Relaxed structures from a DFT study of Ge on N's site at the inversion domain boundary of the type IDB* on (10-10) in InN (P63mc)

They can include metastable forms and reference structures, such as a clean host or a free molecule. Learned potentials proposed many of the starting structures, and made any amorphous part.

A guest at one site (GeIn144N143, charge -1), relaxed in r2SCAN:
288
Lattice="10.6427 0 0 0 11.4441 0 0 0 36.9844" pbc="T T T"
N 0.006 3.528 0.944
N 3.544 3.528 0.944
N 7.096 3.53 0.934
In 0.003 5.697 0.949
In 3.547 5.697 0.949
In 7.096 5.696 0.939
N 0 9.249 0.928
N 3.549 9.249 0.928
N 7.096 9.249 0.909
In 0.007 11.42 0.934
In 3.543 11.42 0.934
In 7.096 11.418 0.889
N 5.336 0.676 1.898
N 8.856 0.676 1.898
In 5.33 8.55 1.941
In 8.862 8.55 1.941
N 1.775 0.658 1.956
In 1.775 2.826 1.981
In 5.322 2.842 1.969
In 8.87 2.842 1.969
N 1.775 6.389 1.962
N 5.325 6.382 1.959
N 8.867 6.382 1.958
In 1.775 8.561 1.957
In 5.358 11.417 3.935
In 8.835 11.417 3.935
N 1.775 3.506 4.023
N 5.326 3.523 4.013
N 8.867 3.524 4.013
In 1.775 5.674 4.016
In 5.332 5.689 4.02
In 8.861 5.689 4.02
N 5.337 9.248 3.972
N 8.856 9.248 3.972
N 1.775 9.255 3.995
In 1.775 11.428 4.03
N 3.607 0.684 4.932
N 10.586 0.685 4.932
N 7.097 0.66 5.012
In 7.097 2.83 5.043
N 0 6.364 5.014
N 3.55 6.364 5.014
N 7.097 6.393 5.046
In 3.559 8.522 4.978
In 10.633 8.522 4.977
In 7.096 8.561 5.027
In 3.553 2.85 5.071
In 10.64 2.85 5.071
In 3.797 11.346 6.938
In 10.397 11.346 6.938
N 3.631 9.167 7.006
N 10.562 9.167 7.006
N 7.097 3.547 7.083
N 0.002 3.621 7.097
N 3.549 3.621 7.097
In 7.097 5.701 7.111
In 0.011 5.781 7.114
In 3.54 5.782 7.114
N 7.097 9.271 7.07
In 7.097 11.436 7.089
N 5.394 0.707 8.106
N 8.799 0.707 8.106
In 1.776 2.91 8.136
In 5.309 2.904 8.097
In 8.885 2.904 8.097
N 5.339 6.371 8.13
N 8.854 6.371 8.13
N 1.775 6.497 8.095
In 5.348 8.566 8.094
In 8.846 8.566 8.094
In 1.775 8.766 8.093
Ge 1.775 0.326 8.242
In 5.302 0.682 10.268
In 8.893 0.682 10.268
N 5.315 2.893 10.268
N 8.88 2.893 10.268
In 1.776 6.422 10.254
In 5.328 6.411 10.288
In 8.866 6.411 10.288
N 1.776 8.605 10.284
N 5.321 8.624 10.264
N 8.873 8.624 10.264
N 1.776 2.997 10.357
In 1.776 0.798 10.647
N 7.097 0.031 11.281
In 3.578 3.61 11.299
In 7.097 3.555 11.252
In 10.617 3.609 11.298
N 7.097 5.726 11.295
N 3.553 5.768 11.294
N 10.642 5.768 11.294
In 0.01 9.314 11.26
In 3.542 9.314 11.26
In 7.097 9.311 11.25
N 3.621 0.027 11.439
N 10.573 0.027 11.439
In 7.097 0.721 13.329
N 7.097 2.893 13.329
In 0.003 6.463 13.335
In 3.548 6.463 13.335
In 7.097 6.451 13.328
N 0 8.625 13.336
N 3.551 8.625 13.336
N 7.097 8.618 13.319
In 3.593 0.74 13.445
In 10.601 0.74 13.445
N 3.56 2.907 13.365
N 10.634 2.907 13.365
In 1.776 9.314 14.347
In 5.329 9.303 14.348
In 8.865 9.303 14.349
N 1.776 0.042 14.398
N 5.365 0.025 14.42
N 8.828 0.025 14.419
In 1.776 3.593 14.357
In 5.337 3.593 14.363
In 8.857 3.593 14.363
N 1.775 5.762 14.36
N 5.325 5.762 14.36
N 8.869 5.762 14.36
In 1.775 0.727 16.435
In 5.34 0.726 16.442
In 8.853 0.726 16.442
N 1.775 2.897 16.416
N 5.328 2.897 16.42
N 8.865 2.896 16.42
In 1.775 6.45 16.4
In 5.323 6.447 16.402
In 8.869 6.447 16.402
N 1.775 8.619 16.407
N 5.325 8.614 16.409
N 8.868 8.614 16.409
N 3.554 0.031 17.447
N 10.639 0.031 17.447
In 0.001 3.585 17.426
In 3.55 3.585 17.426
In 7.097 3.588 17.438
N 0.002 5.754 17.428
N 3.549 5.754 17.428
N 7.096 5.756 17.433
In 0 9.305 17.42
In 3.55 9.305 17.42
In 7.097 9.301 17.428
N 7.096 0.023 17.475
In 0 0.718 19.485
In 3.549 0.718 19.485
In 7.096 0.719 19.503
N 0 2.888 19.479
N 3.549 2.888 19.479
N 7.096 2.888 19.488
In 0.001 6.44 19.47
In 3.548 6.44 19.47
In 7.096 6.44 19.475
N 0.001 8.609 19.474
N 3.549 8.609 19.474
N 7.096 8.607 19.481
N 1.775 0.023 20.504
N 5.319 0.022 20.512
N 8.873 0.022 20.512
In 1.775 3.577 20.492
In 5.32 3.578 20.496
In 8.872 3.578 20.496
N 1.775 5.746 20.494
N 5.321 5.746 20.497
N 8.871 5.747 20.497
In 1.775 9.298 20.488
In 5.321 9.297 20.492
In 8.871 9.297 20.492
In 1.774 0.707 22.546
N 1.774 2.878 22.541
N 5.321 2.878 22.545
N 8.87 2.878 22.545
In 1.774 6.43 22.54
In 5.321 6.43 22.542
In 8.87 6.43 22.542
N 1.774 8.599 22.538
N 5.321 8.599 22.541
N 8.87 8.599 22.541
In 5.32 0.708 22.552
In 8.871 0.708 22.552
In 0.001 9.292 23.55
In 3.547 9.292 23.55
N 0.002 0.013 23.566
N 3.546 0.013 23.566
N 7.096 0.014 23.566
In 0.002 3.571 23.552
In 3.547 3.571 23.552
In 7.096 3.571 23.553
N 0.001 5.737 23.56
N 3.547 5.737 23.56
N 7.096 5.737 23.56
In 7.096 9.292 23.55
In 0.001 0.695 25.618
In 3.547 0.695 25.618
In 7.095 0.695 25.618
N 0 2.858 25.598
N 3.548 2.858 25.598
N 7.095 2.858 25.599
In 0 6.416 25.614
In 3.548 6.416 25.614
In 7.095 6.416 25.615
N 0 8.579 25.596
N 3.548 8.579 25.596
N 7.095 8.579 25.596
N 1.774 0.014 26.6
N 5.321 0.014 26.601
N 8.869 0.014 26.601
In 1.774 3.531 26.594
In 5.321 3.531 26.594
In 8.869 3.531 26.594
N 1.774 5.737 26.6
N 5.321 5.737 26.601
N 8.869 5.737 26.601
In 1.774 9.252 26.59
In 5.321 9.253 26.591
In 8.869 9.252 26.591
N 1.774 9.261 28.748
N 5.321 9.261 28.748
N 8.869 9.261 28.748
In 1.774 0.023 28.757
In 5.321 0.023 28.759
In 8.869 0.023 28.759
N 1.774 3.54 28.751
N 5.321 3.54 28.752
N 8.869 3.54 28.751
In 1.774 5.746 28.76
In 5.321 5.746 28.76
In 8.869 5.746 28.76
N 0.001 0.698 29.749
N 3.547 0.698 29.749
In 0 2.861 29.738
In 3.547 2.861 29.738
In 7.095 2.861 29.739
In 0 8.581 29.734
In 3.547 8.581 29.734
In 7.095 8.582 29.735
N 7.095 0.697 29.751
N 0 6.418 29.754
N 3.547 6.418 29.754
N 7.095 6.419 29.755
N 0.001 3.541 31.791
N 3.547 3.541 31.791
N 7.095 3.541 31.792
In 0.001 5.706 31.802
In 3.547 5.707 31.802
In 7.095 5.706 31.803
N 0.002 9.263 31.785
N 3.546 9.263 31.785
N 7.095 9.263 31.787
In 0.002 11.429 31.795
In 3.546 11.429 31.795
In 7.095 11.43 31.798
N 1.774 0.68 32.804
N 5.319 0.68 32.799
N 8.872 0.68 32.799
In 1.774 2.849 32.814
In 5.32 2.849 32.812
In 8.87 2.849 32.812
N 1.774 6.4 32.812
N 5.321 6.4 32.81
N 8.87 6.4 32.81
In 1.774 8.57 32.807
In 5.32 8.57 32.803
In 8.871 8.57 32.803
N 1.774 9.256 34.849
N 5.318 9.256 34.845
N 8.873 9.256 34.845
In 5.315 11.426 34.847
In 8.876 11.426 34.847
N 1.774 3.534 34.857
N 5.319 3.534 34.855
N 8.873 3.534 34.855
In 1.774 5.702 34.864
In 5.319 5.702 34.861
In 8.872 5.702 34.861
In 1.774 11.425 34.854
N 7.096 0.677 35.833
N 0.003 0.672 35.865
N 3.546 0.672 35.865
In 0.002 2.841 35.886
In 3.547 2.841 35.887
In 7.096 2.844 35.878
N 0.001 6.392 35.878
N 3.548 6.392 35.878
N 7.096 6.391 35.869
In 0.001 8.562 35.874
In 3.547 8.562 35.874
In 7.096 8.559 35.859

A guest at one site (GeIn144N143, charge -1), relaxed in r2SCAN:
288
Lattice="10.6427 0 0 0 11.4441 0 0 0 36.9844" pbc="T T T"
In 0 0.012 0.949
In 3.556 0.008 0.939
In 7.085 0.008 0.939
N 0 3.566 0.909
N 3.58 3.571 0.898
N 7.062 3.571 0.898
In 0 5.736 0.949
N 0 9.286 0.947
N 3.553 9.284 0.938
N 7.089 9.284 0.938
In 3.554 5.738 0.951
In 7.088 5.737 0.951
N 1.783 0.71 1.94
N 8.859 0.71 1.94
In 1.803 2.881 1.896
In 8.839 2.881 1.896
N 5.321 0.704 1.97
In 5.321 2.878 1.979
N 1.777 6.425 1.957
N 5.321 6.429 1.978
N 8.865 6.425 1.957
In 1.778 8.59 1.97
In 5.321 8.598 1.984
In 8.863 8.59 1.97
N 1.818 3.578 3.91
N 8.824 3.578 3.91
In 1.814 0.018 3.997
In 5.321 0.027 4.032
In 8.828 0.018 3.997
N 5.321 3.563 4.022
In 1.751 5.749 4.03
In 5.321 5.729 4.038
In 8.891 5.749 4.03
N 1.814 9.306 3.998
N 5.321 9.295 4.024
N 8.827 9.306 3.998
In 0 2.791 4.801
N 0 0.618 4.977
N 0 6.585 4.965
In 0 8.732 5.014
N 3.552 0.733 5.053
N 7.09 0.733 5.053
In 3.529 2.905 5.057
In 7.113 2.905 5.057
N 3.541 6.412 5.051
N 7.101 6.412 5.051
In 3.552 8.58 5.051
In 7.09 8.58 5.051
In 3.587 0.019 7.1
In 7.055 0.019 7.1
In 0 0.125 7.11
N 3.604 3.584 7.112
N 7.038 3.584 7.112
Ge -0.001 3.651 7.11
In 3.518 5.747 7.126
In 7.124 5.747 7.126
In 0 6.112 7.095
N 3.587 9.316 7.081
N 7.055 9.316 7.081
N 0 9.372 7.096
N 5.321 0.718 8.139
In 5.321 2.922 8.142
N 5.321 6.396 8.107
N 1.831 6.617 8.103
N 8.811 6.617 8.103
In 5.321 8.592 8.106
In 1.798 8.795 8.142
In 8.844 8.795 8.142
N 1.825 0.552 8.189
N 8.817 0.552 8.189
In 1.969 2.779 8.256
In 8.673 2.779 8.256
In 1.774 6.432 10.238
In 8.868 6.432 10.238
In 1.784 0.571 10.347
In 8.858 0.571 10.347
In 5.321 0.669 10.295
N 5.321 2.877 10.314
In 5.321 6.361 10.263
N 1.776 8.645 10.313
N 5.321 8.567 10.278
N 8.866 8.645 10.313
N 1.829 2.765 10.412
N 8.812 2.764 10.412
In 0 3.519 11.228
N 0 5.702 11.24
In 3.563 3.546 11.336
In 7.079 3.546 11.336
N 3.532 5.714 11.277
N 7.11 5.714 11.277
In 0 9.254 11.319
In 3.572 9.251 11.295
In 7.07 9.251 11.295
N 0 11.405 11.348
N 3.584 11.406 11.334
N 7.058 11.406 11.334
N 0 2.873 13.33
In 0 6.381 13.305
In 3.545 6.406 13.328
In 7.097 6.406 13.328
In 0 0.708 13.361
In 3.556 0.687 13.36
In 7.086 0.687 13.36
N 3.562 2.852 13.389
N 7.08 2.852 13.389
N 0 8.547 13.365
N 3.551 8.569 13.356
N 7.091 8.569 13.356
In 1.768 3.542 14.356
In 5.321 3.55 14.398
In 8.873 3.542 14.356
N 1.771 5.711 14.35
N 5.321 5.719 14.357
N 8.87 5.711 14.35
In 1.773 9.263 14.356
In 5.321 9.263 14.368
In 8.869 9.263 14.356
N 1.774 11.435 14.371
N 5.321 11.43 14.39
N 8.868 11.435 14.371
In 1.774 0.685 16.41
In 5.321 0.686 16.422
In 8.868 0.685 16.41
N 1.771 2.855 16.415
N 5.321 2.854 16.444
N 8.871 2.855 16.415
In 1.771 6.408 16.391
In 5.321 6.41 16.401
In 8.871 6.408 16.391
N 1.774 8.577 16.412
N 5.321 8.576 16.422
N 8.868 8.577 16.412
In 0 3.548 17.426
In 3.54 3.549 17.433
In 7.102 3.549 17.433
N 0 5.718 17.423
N 3.544 5.719 17.424
N 7.098 5.719 17.424
In 0 9.269 17.423
In 3.545 9.269 17.428
In 7.097 9.269 17.428
N 0 11.438 17.434
N 3.544 11.438 17.44
N 7.098 11.438 17.44
In 0 0.689 19.473
In 3.546 0.689 19.477
In 7.096 0.689 19.477
N 0 2.858 19.478
N 3.545 2.858 19.483
N 7.097 2.858 19.483
In 0 6.411 19.465
In 3.546 6.411 19.466
In 7.096 6.411 19.466
N 0 8.58 19.475
N 3.547 8.579 19.479
N 7.095 8.579 19.479
In 1.771 3.552 20.493
In 5.321 3.552 20.49
In 8.871 3.552 20.493
N 1.772 5.721 20.492
N 5.321 5.721 20.49
N 8.87 5.721 20.492
In 1.772 9.273 20.49
In 5.321 9.273 20.49
In 8.87 9.273 20.49
N 1.772 11.441 20.498
N 5.321 11.442 20.498
N 8.87 11.441 20.498
In 1.773 0.689 22.541
In 5.321 0.689 22.541
In 8.869 0.689 22.541
N 1.773 2.858 22.542
N 5.321 2.859 22.54
N 8.869 2.858 22.542
In 1.773 6.411 22.536
In 5.321 6.411 22.535
In 8.869 6.411 22.536
N 1.773 8.581 22.54
N 5.321 8.58 22.54
N 8.869 8.581 22.54
In 3.547 3.555 23.549
In 7.095 3.555 23.549
In 3.547 9.277 23.549
In 7.095 9.277 23.549
N 3.547 -0.001 23.559
N 7.095 -0.001 23.559
In 0 3.556 23.55
N 0 5.722 23.556
N 3.547 5.721 23.555
N 7.095 5.721 23.555
In 0 9.277 23.55
N 0 11.443 23.56
In 0 0.685 25.613
In 3.547 0.685 25.613
In 7.095 0.685 25.613
N 0 2.849 25.596
N 3.547 2.849 25.595
N 7.095 2.849 25.595
In 0 6.408 25.61
In 3.547 6.408 25.609
In 7.095 6.408 25.609
N 0 8.571 25.597
N 3.547 8.572 25.597
N 7.095 8.572 25.597
N 1.773 0.008 26.598
N 5.321 0.008 26.598
N 8.869 0.008 26.598
In 1.773 3.526 26.59
In 5.321 3.526 26.59
In 8.869 3.526 26.59
N 1.773 5.732 26.596
N 5.321 5.732 26.595
N 8.869 5.732 26.596
In 1.773 9.246 26.594
In 5.321 9.246 26.594
In 8.869 9.246 26.594
N 1.772 3.542 28.746
N 5.321 3.542 28.746
N 8.87 3.542 28.746
In 1.772 0.025 28.758
In 5.321 0.025 28.758
In 8.869 0.025 28.758
In 1.773 5.748 28.757
In 5.321 5.748 28.756
In 8.869 5.748 28.757
N 1.773 9.263 28.751
N 5.321 9.263 28.751
N 8.869 9.263 28.751
N 3.547 0.702 29.748
N 7.095 0.702 29.748
In 0 2.866 29.737
In 3.546 2.866 29.732
In 7.096 2.866 29.732
N 3.547 6.425 29.749
N 7.095 6.425 29.749
In 0 8.588 29.743
In 3.547 8.588 29.74
In 7.095 8.588 29.74
N 0 0.702 29.752
N 0 6.424 29.751
N 0 3.555 31.785
N 3.544 3.556 31.778
N 7.097 3.556 31.778
In 0 5.721 31.804
In 3.546 5.721 31.801
In 7.096 5.721 31.801
N 0 9.276 31.792
N 3.545 9.276 31.79
N 7.096 9.276 31.79
In 0 11.442 31.804
In 3.545 11.441 31.8
In 7.097 11.441 31.8
N 1.774 0.696 32.809
N 5.321 0.695 32.801
N 8.868 0.696 32.809
In 1.774 2.866 32.805
In 5.321 2.865 32.792
In 8.868 2.866 32.805
N 1.774 6.418 32.81
N 5.321 6.419 32.804
N 8.868 6.418 32.81
In 1.773 8.588 32.817
In 5.321 8.588 32.811
In 8.869 8.588 32.817
N 1.777 3.559 34.843
N 5.321 3.564 34.822
N 8.865 3.559 34.843
In 1.774 0.005 34.864
In 5.321 0.002 34.853
In 8.868 0.005 34.864
In 1.775 5.729 34.867
In 5.321 5.73 34.86
In 8.867 5.729 34.867
N 1.773 9.28 34.859
N 5.321 9.279 34.851
N 8.868 9.28 34.859
N 0 0.698 35.874
N 3.552 0.699 35.868
N 7.09 0.699 35.868
In 0 2.869 35.862
In 3.56 2.869 35.857
In 7.082 2.869 35.857
N 0 6.424 35.874
N 3.55 6.423 35.875
N 7.092 6.423 35.875
In 0 8.593 35.89
In 3.55 8.591 35.885
In 7.092 8.591 35.885

A guest at one site (GeIn144N143, charge -1), relaxed in r2SCAN:
288
Lattice="10.6427 0 0 0 11.4441 0 0 0 36.9844" pbc="T T T"
In 3.582 0.003 0.87
In 7.06 0.003 0.87
N 3.55 3.55 0.938
N 7.092 3.55 0.938
In 0 5.705 0.948
In 3.554 5.714 0.947
In 7.089 5.714 0.947
N 0 9.298 0.93
N 3.564 9.277 0.915
N 7.079 9.277 0.915
In 0 0.027 0.96
N 0 3.536 0.957
N 1.835 0.703 1.871
N 5.321 0.692 1.94
N 8.807 0.703 1.871
N 1.775 6.423 1.931
N 8.868 6.423 1.931
In 1.78 8.578 1.922
In 8.863 8.578 1.922
In 1.78 2.872 2.004
In 5.321 2.864 1.976
In 8.862 2.872 2.004
N 5.321 6.411 1.977
In 5.321 8.581 1.969
In 1.965 11.354 3.893
In 8.678 11.354 3.893
In 5.321 0.01 4.002
N 5.321 3.544 4.025
N 1.826 3.705 3.993
N 8.817 3.705 3.993
In 5.321 5.706 4.032
In 1.795 5.854 4.019
In 8.847 5.854 4.019
N 1.832 9.177 3.982
N 8.811 9.177 3.982
N 5.321 9.283 4.008
In 3.523 2.868 5.034
In 7.12 2.868 5.034
Ge 0 0.726 5.112
N 3.611 0.704 5.051
N 7.031 0.704 5.051
In 0 3.194 5.055
N 3.579 6.416 5.087
N 7.063 6.416 5.087
N 0 6.481 5.071
In 3.581 8.568 5.066
In 7.061 8.568 5.066
In 0 8.691 5.055
In 3.532 0.025 7.106
In 7.11 0.025 7.106
N 3.536 3.534 7.108
N 7.106 3.534 7.108
In 3.554 5.699 7.128
In 7.088 5.699 7.128
N 3.554 9.3 7.105
N 7.088 9.3 7.105
N 0 3.696 7.188
In 0 5.841 7.16
N 0 9.173 7.191
In 0 11.334 7.426
N 5.321 0.661 8.122
In 1.748 2.871 8.114
In 5.321 2.861 8.093
In 8.894 2.871 8.114
N 1.813 6.403 8.15
N 5.321 6.404 8.124
N 8.829 6.403 8.15
In 1.819 8.59 8.137
In 5.321 8.619 8.11
In 8.823 8.59 8.137
N 1.828 0.662 8.247
N 8.815 0.662 8.247
In 5.321 0.661 10.276
N 1.774 2.901 10.299
N 5.321 2.871 10.27
N 8.868 2.901 10.299
In 1.78 6.383 10.3
In 5.321 6.394 10.277
In 8.862 6.383 10.3
N 1.781 8.594 10.306
N 5.321 8.602 10.279
N 8.861 8.594 10.306
In 1.804 0.7 10.372
In 8.838 0.7 10.372
N 0 0.002 11.319
In 0 3.565 11.278
In 3.559 3.557 11.268
In 7.084 3.557 11.268
N 0 5.729 11.303
N 3.559 5.72 11.302
N 7.084 5.72 11.302
In 0 9.28 11.269
In 3.554 9.275 11.282
In 7.089 9.275 11.282
N 3.577 11.436 11.339
N 7.066 11.436 11.339
N 0 2.871 13.343
N 3.551 2.873 13.338
N 7.091 2.873 13.338
In 0 6.432 13.341
In 3.551 6.424 13.341
In 7.092 6.424 13.341
N 0 8.598 13.338
N 3.551 8.589 13.345
N 7.091 8.589 13.345
In 0 0.703 13.358
In 3.561 0.706 13.365
In 7.082 0.706 13.365
In 1.775 3.561 14.348
In 8.867 3.561 14.348
In 1.775 9.283 14.349
In 8.867 9.283 14.349
N 1.778 0.009 14.37
N 5.321 0.004 14.392
N 8.865 0.009 14.37
In 5.321 3.563 14.355
N 1.774 5.731 14.359
N 5.321 5.73 14.367
N 8.868 5.731 14.359
In 5.321 9.28 14.36
In 1.774 0.702 16.409
In 5.321 0.703 16.423
In 8.868 0.702 16.409
N 1.775 2.871 16.404
N 5.321 2.872 16.41
N 8.868 2.871 16.404
In 1.774 6.423 16.399
In 5.321 6.423 16.406
In 8.868 6.423 16.399
N 1.774 8.592 16.405
N 5.321 8.591 16.413
N 8.869 8.592 16.405
N 0 0.009 17.429
N 3.544 0.008 17.436
N 7.098 0.008 17.436
In 0 3.562 17.418
In 3.546 3.562 17.422
In 7.096 3.562 17.422
N 0 5.731 17.424
N 3.546 5.731 17.427
N 7.097 5.731 17.427
In 0 9.283 17.418
In 3.546 9.283 17.422
In 7.096 9.283 17.422
In 0 0.699 19.47
In 3.546 0.699 19.475
In 7.096 0.699 19.475
N 0 2.869 19.469
N 3.547 2.869 19.472
N 7.095 2.869 19.472
In 0 6.421 19.466
In 3.547 6.421 19.469
In 7.096 6.421 19.469
N 0 8.59 19.469
N 3.547 8.59 19.472
N 7.096 8.59 19.472
N 1.772 0.006 20.493
N 5.321 0.006 20.493
N 8.87 0.006 20.493
In 1.773 3.56 20.486
In 5.321 3.56 20.487
In 8.87 3.56 20.486
N 1.773 5.729 20.49
N 5.321 5.729 20.49
N 8.87 5.729 20.49
In 1.773 9.281 20.486
In 5.321 9.281 20.486
In 8.87 9.281 20.486
In 1.773 0.694 22.537
In 5.321 0.694 22.538
In 8.869 0.694 22.537
N 1.774 2.864 22.534
N 5.321 2.864 22.534
N 8.869 2.864 22.534
In 1.773 6.416 22.536
In 5.321 6.416 22.536
In 8.869 6.416 22.536
N 1.774 8.586 22.533
N 5.321 8.586 22.533
N 8.869 8.586 22.533
In 0 3.559 23.546
In 3.547 3.559 23.546
In 7.095 3.559 23.546
In 0 9.281 23.545
In 3.547 9.281 23.545
In 7.095 9.281 23.545
N 0 0.002 23.552
N 3.547 0.002 23.553
N 7.095 0.002 23.553
N 0 5.725 23.553
N 3.547 5.725 23.553
N 7.095 5.725 23.553
In 0 0.687 25.606
In 3.547 0.686 25.608
In 7.095 0.686 25.608
N 0 2.85 25.591
N 3.547 2.85 25.591
N 7.095 2.85 25.591
In 0 6.407 25.608
In 3.548 6.407 25.609
In 7.095 6.407 25.609
N 0 8.57 25.588
N 3.548 8.571 25.589
N 7.095 8.571 25.589
N 1.773 0.006 26.588
N 5.321 0.007 26.59
N 8.869 0.006 26.588
In 1.773 3.524 26.59
In 5.321 3.524 26.591
In 8.869 3.524 26.59
N 1.773 5.73 26.593
N 5.321 5.73 26.594
N 8.869 5.73 26.593
In 1.773 9.245 26.586
In 5.321 9.246 26.587
In 8.869 9.245 26.586
In 1.771 0.023 28.748
In 8.871 0.023 28.748
N 1.772 3.54 28.745
N 5.321 3.539 28.747
N 8.87 3.54 28.745
N 1.772 9.261 28.741
N 5.321 9.261 28.743
N 8.87 9.261 28.741
In 5.321 0.024 28.751
In 1.773 5.745 28.756
In 5.321 5.745 28.756
In 8.87 5.745 28.756
N 0 0.7 29.74
N 3.545 0.7 29.735
N 7.098 0.7 29.735
In 0 2.863 29.739
In 3.546 2.863 29.737
In 7.096 2.863 29.737
N 0 6.421 29.749
N 3.547 6.421 29.746
N 7.096 6.421 29.746
In 0 8.584 29.735
In 3.546 8.584 29.731
In 7.097 8.584 29.731
N 0 3.55 31.788
N 3.544 3.55 31.786
N 7.099 3.55 31.786
In 0 5.715 31.803
In 3.545 5.715 31.799
In 7.098 5.715 31.799
N 0 9.271 31.783
N 3.544 9.271 31.779
N 7.098 9.271 31.779
In 0 11.438 31.792
In 3.54 11.438 31.785
In 7.102 11.438 31.785
N 1.771 0.69 32.797
N 5.321 0.695 32.764
N 8.871 0.69 32.797
In 1.772 2.86 32.817
In 5.321 2.862 32.806
In 8.87 2.86 32.817
N 1.774 6.412 32.809
N 5.321 6.41 32.8
N 8.869 6.412 32.809
In 1.773 8.582 32.808
In 5.321 8.578 32.794
In 8.869 8.582 32.808
N 5.321 3.553 34.846
N 1.774 9.272 34.849
N 5.321 9.27 34.831
N 8.868 9.272 34.849
In 5.321 11.439 34.807
In 1.768 -0.001 34.853
In 8.874 -0.001 34.853
N 1.769 3.552 34.858
N 8.873 3.552 34.858
In 1.772 5.72 34.866
In 5.321 5.718 34.855
In 8.87 5.72 34.866
N 3.562 0.699 35.814
N 7.081 0.699 35.814
N 0 0.689 35.869
In 0 2.856 35.897
In 3.549 2.865 35.881
In 7.094 2.865 35.881
N 0 6.415 35.879
N 3.551 6.408 35.873
N 7.091 6.408 35.873
In 0 8.587 35.88
In 3.553 8.576 35.866
In 7.089 8.576 35.866
